Relaxed surfaces of AgScO2 (P63/mmc)

Miller indices refer to the conventional cell with roughly a = 3.2 Å, c = 12.4 Å. A slab's termination, or an adsorbate's site, needn't be the most stable one. Unless it was free, the lattice is the bulk crystal's, which may come from another functional.

A (10-10) slab (8 Ag, 16 O and 8 Sc atoms), relaxed in r2SCAN:
32
Lattice="3.2039 0 0 0 12.4015 0 0 0 25.0738" pbc="T T F"
O 0 7.234 7.538
Ag 0 9.301 7.547
O 0 11.369 7.538
Sc 1.602 6.412 8.416
Sc 1.602 12.19 8.416
O 0 1.025 9.255
O 0 5.176 9.255
Ag 0 3.1 9.401
O 1.602 7.218 10.273
Ag 1.602 9.301 10.267
O 1.602 11.384 10.273
Sc 0 0.085 11.144
Sc 0 6.115 11.144
O 1.602 1.031 12.103
Ag 1.602 3.1 12.116
O 1.602 5.17 12.103
O 0 7.231 12.97
Ag 0 9.301 12.958
O 0 11.371 12.97
Sc 1.602 6.286 13.93
Sc 1.602 12.316 13.93
O 0 1.017 14.801
Ag 0 3.1 14.807
O 0 5.183 14.801
Ag 1.602 9.301 15.673
O 1.602 7.226 15.818
O 1.602 11.377 15.818
Sc 0 0.211 16.658
Sc 0 5.989 16.658
O 1.602 1.033 17.536
Ag 1.602 3.1 17.527
O 1.602 5.168 17.536

A (21-30) slab (20 Ag, 40 O and 20 Sc atoms), relaxed in r2SCAN:
80
Lattice="8.4767 0 0 0 12.4015 0 0 0 25.0377" pbc="T T F"
O 0.697 7.222 7.494
O 0.697 11.381 7.494
Ag 0.626 9.301 7.559
Sc 2.354 0.001 8.001
Sc 2.354 6.2 8.001
O 4.028 1.057 8.158
O 4.028 5.143 8.158
Ag 4.069 3.1 8.252
O 6.094 7.27 8.606
Ag 6.109 9.301 8.645
O 6.094 11.332 8.606
Sc 7.883 6.491 8.904
Sc 7.883 12.111 8.904
O 1.144 1.017 9.209
O 1.144 5.183 9.209
Ag 1.209 3.1 9.365
O 3.013 7.219 9.565
Ag 3.015 9.301 9.63
O 3.013 11.384 9.565
Sc 4.891 0.075 9.758
Sc 4.891 6.126 9.758
O 6.724 1.024 10.176
O 6.724 5.177 10.176
Ag 6.708 3.1 10.256
O 0.038 7.241 10.662
Ag 0.029 9.301 10.673
O 0.038 11.361 10.662
Sc 1.84 0.06 10.997
Sc 1.84 6.141 10.997
O 3.651 1.029 11.304
Ag 3.666 3.1 11.31
O 3.651 5.172 11.304
O 5.454 7.211 11.623
Ag 5.455 9.301 11.625
O 5.454 11.392 11.623
Sc 7.226 0.034 12.011
Sc 7.226 6.167 12.011
O 0.602 1.029 12.361
Ag 0.592 3.1 12.367
O 0.602 5.172 12.361
O 2.426 7.23 12.677
Ag 2.436 9.301 12.67
O 2.426 11.372 12.677
Sc 4.278 6.234 13.027
Sc 4.278 12.368 13.027
O 6.05 1.01 13.415
Ag 6.049 3.1 13.412
O 6.05 5.191 13.415
O 7.853 7.229 13.734
Ag 7.838 9.301 13.728
O 7.853 11.373 13.734
Sc 1.187 6.261 14.04
Sc 1.187 12.341 14.04
O 2.99 1.04 14.375
Ag 2.998 3.1 14.365
O 2.99 5.16 14.375
Ag 4.796 9.301 14.782
O 4.78 7.224 14.861
O 4.78 11.378 14.861
Sc 6.613 6.275 15.279
Sc 6.613 12.327 15.279
Ag 0.013 3.1 15.408
O 0.015 1.018 15.473
O 0.015 5.183 15.473
Ag 1.819 9.301 15.673
O 1.883 7.218 15.829
O 1.883 11.384 15.829
Sc 3.621 0.29 16.134
Sc 3.621 5.91 16.134
O 5.41 1.07 16.432
Ag 5.395 3.1 16.392
O 5.41 5.131 16.432
Ag 7.435 9.301 16.786
O 7.476 7.258 16.88
O 7.476 11.344 16.88
Sc 0.673 -0.001 17.037
Sc 0.673 6.202 17.037
O 2.331 1.021 17.543
Ag 2.401 3.1 17.479
O 2.331 5.18 17.543

A (20-21) slab (16 Ag, 32 O and 16 Sc atoms), relaxed in r2SCAN with the first 28 atoms held:
64
Lattice="3.2039 0 0 1.602 24.9577 0 0 0 27.0788" pbc="T T F"
O 1.602 0.298 11.356
Ag 1.602 2.361 11.587
O 1.602 18.991 11.586
Sc 3.204 11.708 11.702
O 1.602 4.425 11.818
Ag 1.602 21.054 11.817
O 1.602 23.117 12.048
Sc 3.204 17.87 12.391
O 1.602 12.623 12.735
O 3.204 6.358 12.965
Ag 1.602 14.686 12.966
Sc 3.204 24.032 13.081
Ag 3.204 8.421 13.196
O 1.602 16.749 13.197
O 3.204 10.484 13.427
Sc 1.602 5.237 13.77
O 1.602 24.947 14.114
Ag 3.204 2.053 14.345
O 3.204 18.682 14.344
Sc 1.602 11.399 14.46
O 3.204 4.116 14.575
Ag 3.204 20.745 14.574
O 3.204 22.809 14.805
Sc 1.602 17.562 15.149
O 3.204 12.314 15.493
O 1.602 6.049 15.722
Ag 3.204 14.378 15.723
Sc 1.602 23.724 15.838
O 3.204 7.066 7.532
Ag 3.204 9.119 7.755
O 3.204 11.167 7.973
Sc 1.602 6.144 8.303
O 3.204 19.313 8.899
O 3.204 4.839 8.98
Sc 1.602 11.872 8.958
Ag 3.204 21.37 9.128
Ag 3.204 2.731 9.324
O 3.204 23.444 9.344
Sc 1.602 18.368 9.669
O 3.204 12.945 9.962
O 1.602 6.691 10.263
Ag 3.204 14.999 10.324
Sc 1.602 24.135 10.318
O 3.204 17.08 10.388
Ag 1.602 8.746 10.475
O 1.602 10.791 10.683
Sc 3.204 5.553 11.007
Ag 1.602 8.127 15.832
O 3.204 16.425 15.904
O 1.602 10.168 16.205
Sc 3.204 4.77 16.496
O 3.204 24.702 16.818
Ag 1.602 1.802 17.039
O 1.602 18.334 17.125
Sc 3.204 11.262 17.222
Ag 1.602 20.427 17.177
O 1.602 3.859 17.263
O 1.602 22.456 17.469
Sc 3.204 17.049 17.846
O 1.602 11.984 18.182
Ag 1.602 14.045 18.4
O 1.602 16.101 18.599
Sc 3.204 23.593 18.612
O 1.602 24.117 19.543
